Relaxed crystal structures

Ca2Re3O12 (C2/c), relaxed in r2SCAN:
{"group": "C2/c", "cell": {"a": 7.458, "b": 11.602, "c": 11.775, "beta": 108.25}, "sites": [["Ca", "8f", 0.3311, 0.3759, 0.4125], ["Re", "4e", 0, 0.124, 0.25], ["Re", "8f", 0.1637, 0.3723, 0.0766], ["O", "8f", 0.1202, 0.2016, 0.3814], ["O", "8f", 0.1678, 0.0392, 0.2157], ["O", "8f", 0.265, 0.3012, 0.2116], ["O", "8f", 0.0599, 0.2796, 0.9579], ["O", "8f", 0.3435, 0.4546, 0.0462], ["O", "8f", 0.9792, 0.4498, 0.1008]]}

Ca7Re8O32 (P-4), relaxed in r2SCAN:
{"group": "P-4", "cell": {"a": 7.441, "c": 11.446}, "sites": [["Ca", "1c", 0.5, 0.5, 0], ["Ca", "2g", 0, 0.5, 0.4986], ["Ca", "4h", 0.2445, 0.7547, 0.2519], ["Re", "1b", 0, 0, 0.5], ["Re", "1d", 0.5, 0.5, 0.5], ["Re", "2g", 0, 0.5, -0.0029], ["Re", "4h", 0.2588, 0.2562, 0.2573], ["O", "4h", 0.0454, 0.2045, 0.5761], ["O", "4h", 0.5365, 0.7049, 0.5786], ["O", "4h", 0.047, 0.6823, 0.0842], ["O", "4h", 0.1982, 0.4491, 0.9198], ["O", "4h", 0.4636, 0.2104, 0.3339], ["O", "4h", 0.0466, 0.2968, 0.3265], ["O", "4h", 0.3057, 0.4545, 0.174], ["O", "4h", 0.2271, 0.0554, 0.179]]}

Ca9Re10O40 (I-4), relaxed in r2SCAN:
{"group": "I-4", "cell": {"a": 11.751, "c": 11.377}, "sites": [["Ca", "2a", 0, 0, 0], ["Ca", "8g", 0.0978, 0.2009, 0.2497], ["Ca", "8g", 0.0987, 0.6948, 0.5044], ["Re", "2b", 0, 0, 0.5], ["Re", "2c", 0, 0.5, 0.25], ["Re", "8g", 0.0993, 0.2014, 0.7452], ["Re", "8g", 0.1046, 0.7034, 0.9994], ["O", "8g", 0.0087, 0.3678, 0.3267], ["O", "8g", 0.0162, 0.8685, 0.423], ["O", "8g", 0.0263, 0.3137, 0.0774], ["O", "8g", 0.033, 0.8142, 0.6706], ["O", "8g", 0.0717, 0.8881, 0.1748], ["O", "8g", 0.076, 0.3745, 0.5778], ["O", "8g", 0.0836, 0.3204, 0.8348], ["O", "8g", 0.093, 0.8364, 0.9245], ["O", "8g", 0.2142, 0.7688, 0.3309], ["O", "8g", 0.2145, 0.2674, 0.4172]]}

Ca5Re6O24 (C2), relaxed in r2SCAN:
{"group": "C2", "cell": {"a": 7.472, "b": 11.418, "c": 11.752, "beta": 108.59}, "sites": [["Ca", "2b", 0, 0.375, 0.5], ["Ca", "4c", 0.1739, 0.1287, 0.3377], ["Ca", "4c", 0.3416, 0.3808, 0.1652], ["Re", "2a", 0, 0.1372, 0], ["Re", "4c", 0.6686, 0.1221, 0.3283], ["Re", "2b", 0, 0.8789, 0.5], ["Re", "4c", 0.152, 0.3844, 0.8228], ["O", "4c", 0.1172, 0.2139, 0.133], ["O", "4c", 0.1657, 0.0497, 0.9686], ["O", "4c", 0.7777, 0.2012, 0.4637], ["O", "4c", 0.5627, 0.2146, 0.2076], ["O", "4c", 0.8646, 0.0498, 0.304], ["O", "4c", 0.4827, 0.0484, 0.365], ["O", "4c", 0.1891, 0.9533, 0.4683], ["O", "4c", 0.1189, 0.8022, 0.6351], ["O", "4c", 0.345, 0.4594, 0.7971], ["O", "4c", 0.9593, 0.4651, 0.8374], ["O", "4c", 0.2465, 0.3142, 0.962], ["O", "4c", 0.0461, 0.2963, 0.6934]]}

Ca5Tc6O24 (C2), relaxed in r2SCAN:
{"group": "C2", "cell": {"a": 7.389, "b": 11.483, "c": 11.697, "beta": 108.36}, "sites": [["Ca", "2b", 0, 0.375, 0.5], ["Ca", "4c", 0.1709, 0.1266, 0.3357], ["Ca", "4c", 0.3368, 0.3778, 0.1649], ["Tc", "2a", 0, 0.1292, 0], ["Tc", "4c", 0.6693, 0.1256, 0.3324], ["Tc", "2b", 0, 0.8773, 0.5], ["Tc", "4c", 0.1592, 0.3784, 0.8266], ["O", "4c", 0.1162, 0.2082, 0.131], ["O", "4c", 0.1677, 0.044, 0.9676], ["O", "4c", 0.783, 0.2036, 0.4665], ["O", "4c", 0.5593, 0.2132, 0.2104], ["O", "4c", 0.8549, 0.0476, 0.3013], ["O", "4c", 0.4865, 0.0472, 0.3671], ["O", "4c", 0.1844, 0.9551, 0.4666], ["O", "4c", 0.1188, 0.7991, 0.6327], ["O", "4c", 0.3438, 0.458, 0.7963], ["O", "4c", 0.9745, 0.4579, 0.8493], ["O", "4c", 0.2623, 0.3051, 0.9605], ["O", "4c", 0.0497, 0.2931, 0.6973]]}

Ca5Tc6O24 (C2), relaxed in HSE06:
{"group": "C2", "cell": {"a": 7.385, "b": 11.633, "c": 11.768, "beta": 108.11}, "sites": [["Ca", "2b", 0, 0.375, 0.5], ["Ca", "4c", 0.1726, 0.125, 0.3398], ["Ca", "4c", 0.3417, 0.3776, 0.1697], ["Tc", "2a", 0, 0.1271, 0], ["Tc", "4c", 0.6703, 0.1274, 0.3331], ["Tc", "2b", 0, 0.8759, 0.5], ["Tc", "4c", 0.16, 0.3778, 0.8276], ["O", "4c", 0.1142, 0.2061, 0.1258], ["O", "4c", 0.1629, 0.0434, 0.9664], ["O", "4c", 0.787, 0.2016, 0.4668], ["O", "4c", 0.5566, 0.2132, 0.2129], ["O", "4c", 0.8522, 0.0506, 0.2979], ["O", "4c", 0.4894, 0.049, 0.3678], ["O", "4c", 0.1805, 0.9524, 0.4645], ["O", "4c", 0.1212, 0.8004, 0.6306], ["O", "4c", 0.3389, 0.4587, 0.797], ["O", "4c", 0.9786, 0.4534, 0.8531], ["O", "4c", 0.2652, 0.3064, 0.9582], ["O", "4c", 0.0512, 0.2944, 0.7015]]}

Ca4Re7O28 (C2/c), relaxed in r2SCAN:
{"group": "C2/c", "cell": {"a": 7.492, "b": 11.618, "c": 26.481, "beta": 98.12}, "sites": [["Ca", "8f", 0.6391, 0.1231, 0.5371], ["Ca", "8f", 0.2149, 0.1206, 0.6773], ["Re", "4e", 0, 0.1283, 0.25], ["Re", "8f", 0.5756, 0.1287, 0.3935], ["Re", "8f", 0.1409, 0.1214, 0.5306], ["Re", "8f", 0.7158, 0.1227, 0.6787], ["O", "8f", 0.0778, 0.2149, 0.3017], ["O", "8f", 0.1739, 0.0422, 0.235], ["O", "8f", 0.6559, 0.2039, 0.4497], ["O", "8f", 0.4945, 0.2192, 0.3437], ["O", "8f", 0.7485, 0.0458, 0.3768], ["O", "8f", 0.4023, 0.0405, 0.4065], ["O", "8f", 0.2086, 0.1858, 0.5897], ["O", "8f", 0.0704, 0.219, 0.4818], ["O", "8f", 0.3352, 0.0425, 0.5185], ["O", "8f", 0.9459, 0.047, 0.5413], ["O", "8f", 0.785, 0.2025, 0.7331], ["O", "8f", 0.6533, 0.2047, 0.6242], ["O", "8f", 0.8973, 0.0396, 0.6672], ["O", "8f", 0.5294, 0.0433, 0.6897]]}

Ca3Re5O20 (I-4), relaxed in r2SCAN:
{"group": "I-4", "cell": {"a": 11.816, "c": 11.592}, "sites": [["Ca", "2a", 0, 0, 0], ["Ca", "2c", 0, 0.5, 0.25], ["Ca", "8g", 0.2018, 0.8991, 0.2555], ["Re", "2b", 0, 0, 0.5], ["Re", "2d", 0, 0.5, 0.75], ["Re", "8g", 0.2982, 0.1003, -0.0016], ["Re", "8g", 0.0988, 0.1977, 0.2471], ["O", "8g", 0.0087, 0.8803, 0.586], ["O", "8g", 0.1224, 0.5141, 0.831], ["O", "8g", 0.3081, 0.9821, 0.0855], ["O", "8g", 0.2935, 0.2203, 0.0831], ["O", "8g", 0.4158, 0.1088, 0.9103], ["O", "8g", 0.17, 0.0924, 0.9205], ["O", "8g", 0.2262, 0.2149, 0.3216], ["O", "8g", 0.9742, 0.1834, 0.3261], ["O", "8g", 0.1101, 0.07, 0.1657], ["O", "8g", 0.0807, 0.322, 0.1684]]}

Ca4Tc5O20 (C2/c), relaxed in r2SCAN:
{"group": "C2/c", "cell": {"a": 7.392, "b": 11.488, "c": 18.904, "beta": 101.17}, "sites": [["Ca", "8f", 0.1022, 0.8763, 0.4501], ["Ca", "8f", 0.6967, 0.8727, 0.6516], ["Tc", "4e", 0, 0.8786, 0.25], ["Tc", "8f", 0.6039, 0.8748, 0.4501], ["Tc", "8f", 0.1946, 0.8723, 0.6462], ["O", "8f", 0.0899, 0.9578, 0.3284], ["O", "8f", 0.1743, 0.7936, 0.2305], ["O", "8f", 0.6945, 0.9503, 0.5305], ["O", "8f", 0.5186, 0.9635, 0.3777], ["O", "8f", 0.7936, 0.7962, 0.4301], ["O", "8f", 0.4128, 0.7974, 0.4703], ["O", "8f", 0.2712, 0.9458, 0.7262], ["O", "8f", 0.1107, 0.9571, 0.5686], ["O", "8f", 0.3849, 0.7923, 0.628], ["O", "8f", 0.0057, 0.793, 0.66]]}

Ca4Tc5O20 (I41/a), relaxed in r2SCAN:
{"group": "I4_1/a", "origin": 1, "cell": {"a": 11.691, "c": 11.488}, "sites": [["Ca", "16f", 0.4021, 0.8035, -0.0029], ["Tc", "4b", 0, 0, 0.5], ["Tc", "16f", 0.2974, 0.1018, 0.0031], ["O", "16f", 0.0096, 0.8698, 0.5782], ["O", "16f", 0.3098, 0.972, 0.081], ["O", "16f", 0.288, 0.229, 0.0852], ["O", "16f", 0.4232, 0.1161, 0.9256], ["O", "16f", 0.1777, 0.0924, 0.9167]]}

Ca4Tc5O20 (I41/a), relaxed in r2SCAN:
{"group": "I4_1/a", "origin": 1, "cell": {"a": 16.507, "c": 6.546}, "sites": [["Ca", "16f", 0.4011, 0.7998, -0.007], ["Tc", "4b", 0, 0, 0.5], ["Tc", "16f", 0.2987, 0.101, 0.0048], ["O", "16f", 0.0752, 0.9591, 0.3521], ["O", "16f", 0.367, 0.0607, 0.8347], ["O", "16f", 0.2242, 0.1404, 0.8402], ["O", "16f", 0.3337, 0.1768, 0.1719], ["O", "16f", 0.2655, 0.0251, 0.1748]]}
